Relaxed structures from a DFT study of Ni at the coincidence interface of Mo(110) with Ti-terminated TiN(111)

They can include metastable forms and reference structures, such as a clean host or a free molecule. Learned potentials proposed many of the starting structures, and made any amorphous part.

A slab (Mo83N39NiTi52, net moment 8.1 μB), relaxed in r2SCAN with the first 40 atoms held:
175
Lattice="7.2762 2.5725 0 -1.819 12.8626 0 0 0 33.65" pbc="T T F"
N 1.835 0.884 12.577
N 0.319 3.456 12.578
N 3.259 3.461 12.578
N 6.189 3.461 12.577
N 1.681 6.017 12.583
N 4.643 6.024 12.578
N 0.082 8.575 12.595
N 3.031 8.578 12.595
N 5.992 8.583 12.59
N -1.424 11.161 12.583
N 1.496 11.155 12.588
N 4.421 11.15 12.592
N 2.935 13.741 12.579
Ti 1.846 2.611 13.77
Ti 4.768 2.605 13.777
Ti 0.226 5.182 13.75
Ti 3.209 5.189 13.752
Ti 6.176 5.189 13.76
Ti 1.546 7.737 13.759
Ti 4.521 7.745 13.751
Ti -0.001 10.304 13.781
Ti 2.92 10.304 13.777
Ti 5.861 10.306 13.769
Ti -1.424 12.889 13.78
Ti 1.472 12.885 13.781
Ti 4.369 12.88 13.781
Mo 1.382 1.33 16.116
Mo 5.931 3.897 16.137
Mo -0.294 6.532 16.12
Mo 2.426 6.517 16.117
Mo 5.132 6.501 16.129
Mo -1.203 9.114 16.118
Mo 1.534 9.121 16.127
Mo 4.26 9.118 16.127
Mo 0.562 11.66 16.099
Mo 3.323 11.675 16.106
Mo 2.311 14.204 16.103
Mo 5.072 14.217 16.098
Mo 0.544 3.909 16.151
Mo 3.229 3.897 16.155
Ti 1.794 2.604 6.5
Ti 4.732 2.603 6.501
Ti 0.252 5.179 6.499
Ti 3.193 5.178 6.499
Ti 6.132 5.177 6.5
Ti 1.647 7.751 6.5
Ti 4.588 7.751 6.5
Ti 0.105 10.322 6.502
Ti 3.043 10.323 6.502
Ti 5.983 10.323 6.501
Ti -1.427 12.893 6.501
Ti 1.509 12.893 6.502
Ti 4.445 12.894 6.502
N 0.342 1.745 7.635
N 3.278 1.745 7.637
N 1.742 4.318 7.634
N 4.68 4.318 7.634
N 0.196 6.888 7.636
N 3.137 6.89 7.635
N 6.078 6.891 7.634
N 1.591 9.459 7.639
N 4.531 9.46 7.637
N 0.055 12.032 7.64
N 2.992 12.032 7.64
N 5.929 12.031 7.64
N 4.395 14.606 7.638
Ti 1.824 0.884 8.855
Ti 0.289 3.459 8.851
Ti 3.228 3.459 8.852
Ti 6.165 3.458 8.854
Ti 1.683 6.03 8.852
Ti 4.625 6.031 8.851
Ti 0.136 8.598 8.857
Ti 3.076 8.599 8.855
Ti 6.017 8.601 8.854
Ti -1.401 11.171 8.857
Ti 1.536 11.17 8.857
Ti 4.473 11.169 8.858
Ti 2.94 13.745 8.856
N 1.789 2.6 10.114
N 4.723 2.6 10.116
N 0.242 5.168 10.114
N 3.186 5.169 10.113
N 6.127 5.171 10.112
N 1.625 7.738 10.118
N 4.571 7.739 10.115
N 0.079 10.311 10.122
N 3.017 10.31 10.122
N 5.958 10.31 10.121
N -1.441 12.889 10.118
N 1.49 12.887 10.12
N 4.422 12.885 10.121
Ti 0.354 1.742 11.386
Ti 3.289 1.742 11.386
Ti 1.744 4.31 11.38
Ti 4.69 4.313 11.383
Ti 0.168 6.868 11.377
Ti 3.118 6.873 11.375
Ti 6.07 6.878 11.376
Ti 1.562 9.44 11.38
Ti 4.5 9.439 11.379
Ti 0.05 12.024 11.383
Ti 2.976 12.02 11.382
Ti 5.905 12.016 11.381
Ti 4.399 14.6 11.385
Mo -0.369 2.645 18.35
Mo 2.361 2.64 18.344
Mo 5.092 2.64 18.332
Mo 0.578 7.796 18.345
Mo -0.348 10.374 18.318
Mo 2.389 10.372 18.324
Mo 5.123 10.371 18.332
Mo -1.271 12.936 18.322
Mo 1.461 12.938 18.316
Mo 4.195 12.944 18.316
Mo 1.464 5.223 18.37
Mo 4.183 5.22 18.364
Mo 3.305 7.795 18.356
Mo 6.023 7.797 18.37
Mo 1.461 1.36 20.555
Mo 0.561 3.931 20.574
Mo 3.285 3.931 20.569
Mo 6.013 3.93 20.566
Mo -0.352 6.511 20.569
Mo 2.377 6.509 20.573
Mo 5.108 6.506 20.575
Mo -1.258 9.082 20.555
Mo 1.47 9.082 20.556
Mo 4.194 9.085 20.567
Mo 0.559 11.652 20.552
Mo 3.292 11.654 20.555
Mo 2.373 14.223 20.555
Mo 5.103 14.222 20.555
Mo -0.351 2.649 22.802
Mo 2.382 2.644 22.805
Mo 5.104 2.65 22.792
Mo 1.468 5.222 22.803
Mo 4.196 5.222 22.8
Mo 0.554 7.799 22.804
Mo 3.287 7.795 22.8
Mo 6.016 7.795 22.799
Mo -0.349 10.365 22.785
Mo 2.376 10.362 22.786
Mo 5.109 10.365 22.793
Mo -1.259 12.942 22.787
Mo 1.465 12.939 22.786
Mo 4.196 12.938 22.791
Mo 1.475 1.359 25.037
Mo 0.555 3.932 25.044
Mo 3.288 3.928 25.039
Mo 6.01 3.928 25.041
Mo -0.352 6.514 25.04
Mo 2.381 6.509 25.044
Mo 5.106 6.507 25.047
Mo 1.46 9.083 25.038
Mo 4.201 9.087 25.042
Mo 3.265 11.627 24.993
Mo 0.558 11.653 25.034
Mo 5.127 14.251 24.992
Mo 5.987 11.678 25.051
Mo 2.405 14.2 25.05
Ni 4.195 12.938 26.957
Mo 2.381 10.397 27.134
Mo -1.266 12.907 27.135
Mo -0.352 2.63 27.156
Mo 2.398 2.629 27.159
Mo 5.087 2.656 27.155
Mo 1.469 5.222 27.157
Mo 4.204 5.214 27.171
Mo 0.537 7.814 27.158
Mo 3.289 7.812 27.156
Mo 6.01 7.801 27.171
Mo -0.326 10.359 27.154
Mo 5.123 10.36 27.154
Mo 1.439 12.946 27.154
